Relaxed structures from a DFT study of interstitial N at the coincidence interface of Si-terminated NiSi2(111) with Ta-terminated WC-type TaN(0001)

They can include metastable forms and reference structures, such as a clean host or a free molecule. Learned potentials proposed many of the starting structures, and made any amorphous part.

A periodic cell (N37Ni35Si70Ta48), relaxed in r2SCAN with the first 45 atoms held:
190
Lattice="9.52 3.2978 0 -7.616 6.5957 0 0 0 26.9676" pbc="T T T"
Si 3.81 4.396 0.139
N -1.902 5.495 21.661
N 4.791 1.666 21.769
N 1.925 2.19 21.811
N -0.964 2.732 21.757
N 6.663 3.867 21.811
N 0.955 4.912 21.769
N -4.764 6.065 21.757
N -7.614 6.595 21.839
N 5.684 6.611 21.769
N 2.842 7.132 21.811
N 0.023 7.69 21.757
N 3.81 4.396 21.869
Ta -2.245 3.911 23.131
Ta -0.358 5.991 23.131
Ta -3.103 6.585 23.131
Ta 6.404 2.234 23.228
Ta 0.64 3.231 23.228
Ta 4.386 7.724 23.228
Ta -1.256 1.156 23.312
Ta -5.983 7.106 23.312
Ta 1.533 8.225 23.312
Ta 3.572 2.708 23.351
Ta 5.392 5.034 23.351
Ta 2.467 5.447 23.351
Si -1.953 3.098 25.421
Si 5.538 3.337 25.393
Si 2.029 3.43 25.393
Si 3.864 6.422 25.393
Si -7.614 6.595 25.382
Si -3.953 6.738 25.421
Si 0.2 6.65 25.421
Ni -1.902 5.495 25.767
Ni 0.037 2.178 26.053
Ni -5.744 5.476 26.053
Ni 0.002 8.833 26.053
Ni 3.757 2.24 26.371
Ni 5.704 5.428 26.371
Ni 1.97 5.52 26.371
Si -3.798 4.416 26.811
Si -0.019 4.393 26.811
Si -1.889 7.677 26.811
Si 1.878 1.098 26.934
Si 7.633 4.372 26.934
Si 1.92 7.719 26.934
Si -1.897 5.519 1.296
Si 0.005 2.217 1.434
Si -5.709 5.524 1.434
Si 0.012 8.815 1.436
Si 3.812 2.245 1.628
Si 1.932 5.519 1.627
Si 5.707 5.509 1.624
Ni -0.039 4.403 2.23
Ni -3.796 4.479 2.228
Ni -1.853 7.695 2.238
Ni 1.88 1.109 2.294
Ni 7.66 4.403 2.295
Ni 1.913 7.764 2.3
Ni 3.82 4.431 2.451
Si -1.921 3.329 3.036
Si 0.023 6.605 3.043
Si -3.787 6.652 3.046
Si 0.015 0.036 3.108
Si 1.885 3.323 3.064
Si 5.746 3.311 3.069
Si 3.828 6.66 3.071
Si 1.915 1.154 4.617
Si -0.017 4.432 4.578
Si 7.65 4.446 4.619
Si -3.793 4.497 4.58
Si -1.851 7.736 4.588
Si 1.923 7.768 4.625
Si 3.829 4.462 4.7
Ni 0.033 0.067 5.444
Ni 5.746 3.349 5.39
Ni -1.937 3.35 5.363
Ni 1.902 3.36 5.378
Ni 0.048 6.613 5.378
Ni -3.771 6.706 5.384
Ni 3.835 6.683 5.391
Si -0.007 2.296 6.144
Si 0.02 8.826 6.129
Si 3.826 2.294 6.194
Si -5.653 5.573 6.168
Si -1.888 5.556 6.16
Si 1.948 5.553 6.198
Si 5.714 5.558 6.207
Si 0.043 0.096 7.738
Si -1.916 3.409 7.718
Si 1.922 3.412 7.718
Si 5.738 3.378 7.73
Si 0.029 6.643 7.727
Si -3.747 6.708 7.737
Si 3.859 6.69 7.736
Ni 0.013 2.358 8.425
Ni -1.88 5.587 8.446
Ni 0.014 8.856 8.395
Ni 3.841 2.346 8.53
Ni -5.624 5.573 8.469
Ni 1.965 5.568 8.534
Ni 5.708 5.584 8.551
Si 1.918 1.199 9.133
Si 7.664 4.484 9.154
Si 1.932 7.801 9.166
Si -1.871 7.737 9.334
Si 3.845 4.521 9.428
Si -0.03 4.571 9.411
Si -3.688 4.509 9.452
Si 0.044 2.368 10.73
Si 0.032 8.894 10.691
Si -5.642 5.569 10.794
Si 3.867 2.4 10.877
Si 1.964 5.589 10.901
Si 5.756 5.61 10.927
Ni 1.857 1.208 11.334
Ni 7.726 4.444 11.375
Ni 1.957 7.848 11.391
Ni -1.849 7.904 11.642
Ni 0.114 4.526 11.772
Ni -3.791 4.456 11.875
Ni 3.88 4.53 11.876
Si -3.83 6.777 11.995
Si 0.012 0.075 12.326
Si -1.671 3.091 12.368
Si 1.958 3.329 12.388
Si 5.918 3.482 12.441
Si -1.784 5.59 12.449
Si 3.679 6.765 12.447
Si 0.181 7.05 12.4
N -4.471 7.388 13.53
Ta 8.122 4.418 14.409
Ta 1.616 8.204 14.436
Ta 1.412 0.652 14.48
Ta 3.515 2.767 14.543
Ta 0.574 3.316 14.558
Ta -2.304 3.86 14.625
Ta -5.039 4.425 14.627
Ta 5.312 4.958 14.573
Ta 2.567 5.443 14.553
Ta -0.257 5.98 14.62
Ta -3.003 6.62 14.604
Ta -1.231 8.739 14.568
N 1.893 2.211 15.987
N -0.995 2.724 16.012
N 6.632 3.832 15.984
N 3.802 4.389 16.044
N -4.762 6.051 16.046
N 2.866 7.122 15.995
N 0.036 7.668 16.02
N -2.852 8.24 16.04
N 1.875 9.867 15.963
N 0.977 4.912 16.054
N -1.889 5.474 16.095
N 5.685 6.58 16.071
Ta 8.239 4.38 17.423
Ta -6.04 7.138 17.428
Ta 1.589 8.237 17.431
Ta 3.486 2.739 17.458
Ta 0.628 3.28 17.453
Ta -2.225 3.831 17.474
Ta 5.388 4.933 17.473
Ta 2.542 5.486 17.469
Ta -0.305 6.034 17.47
Ta -3.176 6.588 17.463
Ta 4.436 7.694 17.469
Ta -1.263 8.787 17.452
N 4.76 1.656 18.9
N 1.907 2.187 18.902
N -0.952 2.725 18.894
N 6.666 3.844 18.904
N 3.806 4.387 18.921
N 0.963 4.93 18.905
N -1.903 5.489 18.891
N -4.774 6.048 18.895
N 5.698 6.581 18.911
N 2.848 7.137 18.91
N 0.012 7.697 18.894
N 1.9 9.887 18.892
Ta 6.356 2.206 20.347
Ta 0.641 3.279 20.348
Ta -2.228 3.833 20.318
Ta -0.304 6.04 20.317
Ta -3.177 6.603 20.315
Ta 1.583 0.55 20.36
Ta 3.496 2.749 20.38
Ta 8.25 4.388 20.359
Ta 5.387 4.943 20.384
Ta 2.542 5.485 20.383
Ta 4.428 7.693 20.352
Ta 1.592 8.242 20.361

A periodic cell (N37Ni35Si70Ta48), relaxed in r2SCAN with the first 45 atoms held:
190
Lattice="9.52 3.2978 0 -7.616 6.5957 0 0 0 26.9676" pbc="T T T"
Si 3.81 4.396 0.139
N -1.902 5.495 21.661
N 4.791 1.666 21.769
N 1.925 2.19 21.811
N -0.964 2.732 21.757
N 6.663 3.867 21.811
N 0.955 4.912 21.769
N -4.764 6.065 21.757
N -7.614 6.595 21.839
N 5.684 6.611 21.769
N 2.842 7.132 21.811
N 0.023 7.69 21.757
N 3.81 4.396 21.869
Ta -2.245 3.911 23.131
Ta -0.358 5.991 23.131
Ta -3.103 6.585 23.131
Ta 6.404 2.234 23.228
Ta 0.64 3.231 23.228
Ta 4.386 7.724 23.228
Ta -1.256 1.156 23.312
Ta -5.983 7.106 23.312
Ta 1.533 8.225 23.312
Ta 3.572 2.708 23.351
Ta 5.392 5.034 23.351
Ta 2.467 5.447 23.351
Si -1.953 3.098 25.421
Si 5.538 3.337 25.393
Si 2.029 3.43 25.393
Si 3.864 6.422 25.393
Si -7.614 6.595 25.382
Si -3.953 6.738 25.421
Si 0.2 6.65 25.421
Ni -1.902 5.495 25.767
Ni 0.037 2.178 26.053
Ni -5.744 5.476 26.053
Ni 0.002 8.833 26.053
Ni 3.757 2.24 26.371
Ni 5.704 5.428 26.371
Ni 1.97 5.52 26.371
Si -3.798 4.416 26.811
Si -0.019 4.393 26.811
Si -1.889 7.677 26.811
Si 1.878 1.098 26.934
Si 7.633 4.372 26.934
Si 1.92 7.719 26.934
Si -1.925 5.487 1.3
Si -0.022 2.187 1.435
Si -5.734 5.493 1.436
Si -0.011 8.782 1.435
Si 3.784 2.207 1.627
Si 1.904 5.474 1.623
Si 5.677 5.472 1.627
Ni -3.836 4.435 2.241
Ni -0.071 4.365 2.236
Ni -1.878 7.654 2.237
Ni 1.844 1.075 2.296
Ni 7.629 4.366 2.296
Ni 1.885 7.712 2.284
Ni 3.789 4.386 2.452
Si -1.961 3.286 3.041
Si -3.822 6.608 3.037
Si 1.852 3.284 3.072
Si 5.71 3.263 3.069
Si -0.006 6.559 3.05
Si 3.782 6.607 3.088
Si 1.879 9.867 3.086
Si 1.84 1.074 4.617
Si -3.869 4.414 4.594
Si -0.081 4.354 4.587
Si 7.582 4.363 4.616
Si -1.912 7.652 4.587
Si 1.859 7.662 4.609
Si 3.765 4.372 4.706
Ni -2.012 3.267 5.376
Ni 1.839 3.282 5.392
Ni 5.686 3.253 5.388
Ni -0.013 6.526 5.389
Ni -3.847 6.63 5.364
Ni 3.751 6.577 5.426
Ni 1.854 9.834 5.404
Si -0.075 2.17 6.079
Si -5.728 5.48 6.149
Si -1.965 5.477 6.145
Si 3.758 2.205 6.202
Si 5.636 5.45 6.214
Si -0.057 8.726 6.152
Si 1.857 5.451 6.268
Si -2.019 3.274 7.719
Si 1.82 3.273 7.742
Si 5.629 3.251 7.734
Si -3.855 6.595 7.712
Si 1.829 9.807 7.697
Si -0.079 6.525 7.753
Si 3.728 6.54 7.779
Ni -0.087 2.133 8.319
Ni -5.736 5.446 8.438
Ni -2.004 5.48 8.423
Ni -0.118 8.714 8.44
Ni 3.744 2.219 8.543
Ni 5.603 5.446 8.561
Ni 1.793 5.399 8.674
Si 1.841 1.06 9.143
Si 7.552 4.337 9.157
Si 1.827 7.683 9.194
Si -0.238 4.324 9.278
Si -3.793 4.391 9.406
Si -2.003 7.582 9.438
Si 3.735 4.374 9.49
Si -0.05 1.961 10.582
Si -5.683 5.482 10.742
Si -0.099 8.754 10.733
Si 3.774 2.238 10.919
N -0.522 3.663 10.92
Si 5.656 5.47 10.919
Si 1.906 5.533 11.041
Ni 1.814 1.105 11.39
Ni 7.623 4.293 11.4
Ni 1.913 7.83 11.409
Ni -3.821 4.336 11.792
Ni -2.006 7.8 11.809
Ni 3.809 4.407 11.95
Si -1.811 3.11 12.11
Si -0.017 0.027 12.358
Ni 0.253 4.699 12.429
Si -4.217 6.587 12.419
Si 3.658 6.697 12.416
Si 1.969 3.099 12.52
Si 5.837 3.408 12.468
Si -1.965 5.635 12.548
Si 0.145 7.047 12.466
Ta 8.19 4.407 14.41
Ta 1.616 0.604 14.451
Ta -2.234 3.859 14.547
Ta 2.542 5.451 14.504
Ta 1.633 8.23 14.453
Ta 3.556 2.775 14.576
Ta 0.608 3.269 14.64
Ta -5.013 4.44 14.572
Ta 5.359 4.976 14.554
Ta -1.246 8.742 14.598
Ta -0.309 6.003 14.675
Ta -3.132 6.661 14.656
N 0.009 0.008 15.923
N 1.933 2.215 16.01
N -0.978 2.732 16.016
N -3.806 3.304 16.034
N 6.659 3.849 15.977
N 3.816 4.406 16.021
N -4.755 6.084 16.026
N 2.885 7.135 15.966
N 0.047 7.691 16.033
N 4.786 1.676 16.08
N 0.974 4.926 16.05
N -1.897 5.496 16.074
Ta 1.589 0.557 17.432
Ta -1.263 1.095 17.421
Ta -5.073 4.406 17.45
Ta 1.608 8.252 17.426
Ta 6.368 2.207 17.465
Ta 3.501 2.756 17.474
Ta 0.643 3.29 17.469
Ta -2.22 3.843 17.455
Ta 5.402 4.951 17.457
Ta 2.553 5.501 17.454
Ta -0.296 6.048 17.479
Ta -3.166 6.605 17.48
N 0.006 0.002 18.89
N 4.77 1.667 18.91
N 1.915 2.195 18.91
N -0.948 2.734 18.892
N 6.675 3.857 18.902
N 3.815 4.402 18.919
N 0.975 4.941 18.905
N -1.897 5.494 18.889
N -4.768 6.053 18.895
N 5.707 6.593 18.897
N 2.859 7.147 18.899
N 0.023 7.707 18.898
Ta -2.224 3.838 20.314
Ta -0.3 6.045 20.319
Ta -3.173 6.607 20.319
Ta 4.433 7.697 20.347
Ta 1.588 0.553 20.361
Ta 6.362 2.212 20.352
Ta 3.5 2.756 20.384
Ta 0.645 3.284 20.352
Ta 8.254 4.393 20.359
Ta 5.392 4.949 20.379
Ta 2.547 5.49 20.38
Ta 1.597 8.247 20.36

A slab (N37Ni35Si70Ta48), relaxed in r2SCAN with the first 45 atoms held:
190
Lattice="9.52 3.2978 0 -7.616 6.5957 0 0 0 37.73" pbc="T T F"
N -1.901 5.497 13.609
N 4.792 1.668 13.718
N -0.963 2.733 13.705
N 0.956 4.913 13.718
N -4.764 6.067 13.705
N 5.685 6.612 13.718
N 0.023 7.691 13.705
N 0.003 0 13.788
N 1.926 2.192 13.76
N 6.664 3.868 13.76
N 3.811 4.398 13.818
N 2.843 7.133 13.76
Ta -2.244 3.912 15.079
Ta -0.357 5.992 15.079
Ta -3.102 6.586 15.079
Ta 6.405 2.235 15.177
Ta 0.641 3.232 15.177
Ta 4.386 7.726 15.177
Ta -1.255 1.158 15.26
Ta 3.573 2.709 15.299
Ta 5.392 5.036 15.299
Ta 2.468 5.448 15.299
Ta -5.982 7.107 15.26
Ta 1.534 8.226 15.26
Si 0.003 0 17.331
Si 5.538 3.339 17.341
Si 2.03 3.431 17.341
Si 3.864 6.423 17.341
Si -1.952 3.1 17.37
Si -3.952 6.74 17.37
Si 0.2 6.652 17.37
Ni -1.901 5.497 17.716
Ni 0.037 2.179 18.001
Ni -5.744 5.477 18.001
Ni 0.003 8.835 18.001
Ni 3.757 2.242 18.319
Ni 5.705 5.429 18.319
Ni 1.97 5.522 18.319
Si -3.797 4.417 18.76
Si -0.018 4.395 18.76
Si -1.888 7.679 18.76
Si 1.878 1.1 18.882
Si 7.633 4.373 18.882
Si 1.921 7.72 18.882
Si 3.811 4.398 19.055
N 6.666 3.852 5.329
Ta 6.351 2.211 6.46
Ta 3.483 2.748 6.528
Ta 0.651 3.306 6.509
Ta -2.217 3.858 6.516
Ta -5.084 4.41 6.509
Ta 8.243 4.393 6.463
Ta 5.404 4.94 6.464
Ta 2.53 5.505 6.513
Ta -0.313 6.033 6.503
Ta -3.178 6.584 6.503
Ta -6.012 7.149 6.512
Ta 1.599 8.239 6.526
N 0.01 0.004 7.985
N 1.921 2.204 7.981
N -0.94 2.748 7.979
N 6.666 3.85 7.987
N 3.805 4.404 7.988
N 0.958 4.946 7.981
N -1.904 5.484 7.967
N -4.76 6.048 7.98
N 5.705 6.599 7.979
N 2.848 7.153 7.981
N 0.002 7.691 7.978
N -2.854 8.242 7.979
Ta 1.59 0.552 9.404
Ta -1.263 1.1 9.398
Ta 6.35 2.199 9.392
Ta 3.499 2.753 9.408
Ta 0.642 3.297 9.398
Ta -2.221 3.841 9.385
Ta -5.08 4.398 9.399
Ta 5.393 4.949 9.402
Ta 2.541 5.498 9.408
Ta -0.313 6.045 9.385
Ta -3.171 6.596 9.385
Ta 1.586 8.25 9.404
N 4.766 1.659 10.845
N -0.947 2.741 10.843
N 0.962 4.941 10.845
N -1.902 5.495 10.821
N -4.764 6.049 10.843
N 5.704 6.592 10.845
N 0.006 7.7 10.843
N 0.003 0.003 10.863
N 1.914 2.198 10.861
N 6.666 3.853 10.855
N 3.811 4.4 10.87
N 2.853 7.144 10.861
Ta 1.588 0.555 12.315
Ta 6.357 2.21 12.294
Ta 3.499 2.755 12.328
Ta 0.643 3.287 12.296
Ta -2.226 3.84 12.257
Ta 8.251 4.394 12.313
Ta 5.39 4.949 12.326
Ta 2.543 5.49 12.328
Ta -0.305 6.044 12.257
Ta -3.173 6.606 12.257
Ta 4.432 7.697 12.296
Ta 1.593 8.245 12.315
Si -1.9 5.496 20.214
Si 0.002 2.196 20.357
Si -5.709 5.498 20.357
Si 0.007 8.794 20.357
Si 3.803 2.22 20.546
Si 1.931 5.492 20.546
Si 5.7 5.478 20.546
Ni -3.797 4.439 21.148
Ni -0.037 4.382 21.149
Ni -1.867 7.667 21.148
Ni 1.874 1.079 21.218
Ni 7.652 4.378 21.218
Ni 1.907 7.732 21.219
Ni 3.811 4.396 21.387
Si -1.917 3.3 21.969
Si 1.873 3.286 21.997
Si 5.74 3.272 21.997
Si -7.614 6.595 22.035
Si -3.795 6.607 21.968
Si 0.008 6.58 21.969
Si 3.82 6.629 21.998
Si 1.894 1.085 23.547
Si -3.799 4.421 23.505
Si -0.02 4.389 23.505
Si 7.638 4.392 23.548
Si -1.882 7.677 23.504
Si 1.903 7.712 23.549
Si 3.811 4.397 23.643
Ni -1.919 3.296 24.311
Ni 1.874 3.287 24.327
Ni 5.739 3.274 24.327
Ni -3.798 6.611 24.31
Ni 0.012 6.58 24.311
Ni 3.817 6.628 24.328
Ni -7.614 6.595 24.372
Si -0.019 2.199 25.124
Si 3.806 2.202 25.103
Si -5.7 5.512 25.124
Si -1.904 5.496 25.099
Si 1.909 5.496 25.103
Si 5.711 5.491 25.103
Si 0.009 8.775 25.124
Si -1.908 3.297 26.648
Si -3.804 6.598 26.648
Si 0.002 6.59 26.648
Si 1.892 3.293 26.661
Si 5.722 3.287 26.661
Si 3.812 6.606 26.661
Si 1.904 9.892 26.683
Ni 3.805 2.199 27.432
Ni -1.904 5.495 27.431
Ni 1.908 5.496 27.432
Ni 5.712 5.49 27.432
Ni -0.011 2.2 27.453
Ni -5.703 5.503 27.453
Ni 0.003 8.781 27.453
Si 1.901 1.103 28.227
Si -3.804 4.393 28.223
Si -0.001 4.399 28.223
Si 3.808 4.394 28.219
Si 7.612 4.389 28.227
Si -1.907 7.69 28.223
Si 1.911 7.692 28.227
Si -0.001 2.194 29.814
Si 3.81 2.192 29.804
Si -5.705 5.493 29.814
Si -1.9 5.49 29.803
Si 1.908 5.491 29.803
Si 5.716 5.489 29.804
Si 0.004 8.784 29.814
Ni 1.906 1.097 30.511
Ni -3.802 4.389 30.506
Ni 0.003 4.395 30.506
Ni 3.811 4.391 30.503
Ni 7.617 4.388 30.511
Ni -1.904 7.688 30.506
Ni 1.911 7.688 30.51
Si -1.899 3.292 31.223
Si 1.907 3.296 31.218
Si 5.713 3.291 31.218
Si -3.805 6.589 31.223
Si 0.003 6.592 31.223
Si 3.815 6.589 31.217
Si 1.907 9.888 31.223

A slab (N37Ni35Si70Ta48), relaxed in r2SCAN with the first 45 atoms held:
190
Lattice="9.52 3.2978 0 -7.616 6.5957 0 0 0 37.73" pbc="T T F"
N -1.901 5.497 13.609
N 4.792 1.668 13.718
N -0.963 2.733 13.705
N 0.956 4.913 13.718
N -4.764 6.067 13.705
N 5.685 6.612 13.718
N 0.023 7.691 13.705
N 0.003 0 13.788
N 1.926 2.192 13.76
N 6.664 3.868 13.76
N 3.811 4.398 13.818
N 2.843 7.133 13.76
Ta -2.244 3.912 15.079
Ta -0.357 5.992 15.079
Ta -3.102 6.586 15.079
Ta 6.405 2.235 15.177
Ta 0.641 3.232 15.177
Ta 4.386 7.726 15.177
Ta -1.255 1.158 15.26
Ta 3.573 2.709 15.299
Ta 5.392 5.036 15.299
Ta 2.468 5.448 15.299
Ta -5.982 7.107 15.26
Ta 1.534 8.226 15.26
Si 0.003 0 17.331
Si 5.538 3.339 17.341
Si 2.03 3.431 17.341
Si 3.864 6.423 17.341
Si -1.952 3.1 17.37
Si -3.952 6.74 17.37
Si 0.2 6.652 17.37
Ni -1.901 5.497 17.716
Ni 0.037 2.179 18.001
Ni -5.744 5.477 18.001
Ni 0.003 8.835 18.001
Ni 3.757 2.242 18.319
Ni 5.705 5.429 18.319
Ni 1.97 5.522 18.319
Si -3.797 4.417 18.76
Si -0.018 4.395 18.76
Si -1.888 7.679 18.76
Si 1.878 1.1 18.882
Si 7.633 4.373 18.882
Si 1.921 7.72 18.882
Si 3.811 4.398 19.055
N 6.928 5.21 5.44
Ta -2.213 3.877 6.436
Ta 1.619 0.572 6.519
Ta -1.145 1.13 6.46
Ta 3.508 2.768 6.52
Ta 0.694 3.321 6.515
Ta -5.118 4.441 6.515
Ta 5.296 5.021 6.462
Ta 2.522 5.528 6.521
Ta -0.319 6.051 6.509
Ta -3.164 6.6 6.509
Ta 1.583 8.267 6.518
Ta -1.274 8.758 6.503
N 1.921 2.204 7.992
N -0.932 2.749 7.958
N 6.665 3.843 7.965
N 3.788 4.383 8.009
N 0.961 4.954 7.986
N -1.902 5.491 7.952
N -4.76 6.056 7.985
N 5.698 6.603 7.959
N 2.847 7.154 7.991
N -0.002 7.695 7.977
N -2.849 8.244 7.978
N 1.923 9.872 8.006
Ta 1.589 0.551 9.411
Ta -1.267 1.097 9.388
Ta 6.352 2.209 9.392
Ta 3.495 2.75 9.415
Ta 0.64 3.297 9.401
Ta -2.22 3.844 9.368
Ta -5.078 4.398 9.401
Ta 5.395 4.946 9.392
Ta 2.542 5.496 9.415
Ta -0.313 6.045 9.389
Ta -3.172 6.597 9.389
Ta 1.589 8.246 9.411
N 4.766 1.659 10.847
N -0.951 2.743 10.835
N 6.666 3.856 10.848
N 0.962 4.942 10.848
N -1.902 5.494 10.816
N -4.763 6.049 10.846
N 5.709 6.592 10.837
N 0.006 7.701 10.845
N 0.001 0.002 10.863
N 1.912 2.199 10.863
N 3.812 4.399 10.87
N 2.855 7.144 10.863
Ta 1.587 0.555 12.318
Ta 6.357 2.21 12.294
Ta 3.5 2.755 12.33
Ta 0.642 3.287 12.296
Ta -2.226 3.84 12.252
Ta 8.25 4.395 12.31
Ta 5.391 4.95 12.323
Ta 2.544 5.489 12.331
Ta -0.305 6.044 12.258
Ta -3.173 6.606 12.258
Ta 4.434 7.697 12.297
Ta 1.593 8.245 12.318
Si -1.9 5.496 20.214
Si 0.002 2.196 20.357
Si -5.709 5.498 20.357
Si 0.007 8.794 20.357
Si 3.804 2.22 20.546
Si 1.931 5.492 20.546
Si 5.701 5.477 20.546
Ni -3.796 4.438 21.148
Ni -0.037 4.381 21.149
Ni -1.867 7.667 21.148
Ni 1.875 1.078 21.218
Ni 7.653 4.378 21.218
Ni 1.907 7.732 21.219
Ni 3.811 4.396 21.387
Si -1.916 3.299 21.969
Si 1.873 3.286 21.997
Si 5.741 3.272 21.997
Si -7.613 6.595 22.035
Si -3.794 6.607 21.968
Si 0.009 6.579 21.969
Si 3.82 6.629 21.998
Si 1.895 1.085 23.547
Si -3.798 4.421 23.505
Si -0.019 4.388 23.505
Si 7.639 4.391 23.548
Si -1.881 7.676 23.504
Si 1.904 7.712 23.549
Si 3.813 4.396 23.643
Ni -1.917 3.296 24.311
Ni 1.876 3.286 24.327
Ni 5.741 3.274 24.327
Ni -3.797 6.61 24.31
Ni 0.013 6.58 24.311
Ni 3.819 6.627 24.328
Ni -7.612 6.595 24.372
Si -0.018 2.199 25.124
Si 3.807 2.202 25.103
Si -5.699 5.512 25.124
Si -1.903 5.496 25.099
Si 1.911 5.495 25.103
Si 5.712 5.491 25.103
Si 0.01 8.775 25.124
Si -1.906 3.297 26.649
Si -3.803 6.597 26.648
Si 0.003 6.589 26.648
Si 1.894 3.292 26.661
Si 5.723 3.286 26.661
Si -7.614 6.594 26.683
Si 3.814 6.606 26.661
Ni 3.807 2.198 27.432
Ni -1.902 5.494 27.431
Ni 1.909 5.495 27.432
Ni 5.713 5.49 27.432
Ni -0.009 2.199 27.453
Ni -5.701 5.502 27.453
Ni 0.005 8.78 27.453
Si 1.903 1.102 28.227
Si -3.802 4.392 28.223
Si 0.001 4.398 28.223
Si 3.81 4.394 28.219
Si 7.614 4.388 28.227
Si -1.906 7.689 28.223
Si 1.913 7.691 28.227
Si 0.001 2.193 29.814
Si 3.812 2.191 29.804
Si -5.703 5.493 29.814
Si -1.898 5.49 29.803
Si 1.91 5.49 29.803
Si 5.718 5.488 29.804
Si 0.006 8.783 29.814
Ni 1.908 1.096 30.511
Ni -3.8 4.388 30.506
Ni 0.005 4.394 30.506
Ni 3.813 4.39 30.503
Ni 7.619 4.388 30.511
Ni -1.902 7.687 30.506
Ni 1.913 7.687 30.51
Si -1.897 3.291 31.223
Si 1.909 3.295 31.218
Si 5.715 3.29 31.218
Si -3.803 6.589 31.223
Si 0.005 6.591 31.223
Si 3.817 6.588 31.217
Si 1.909 9.887 31.223
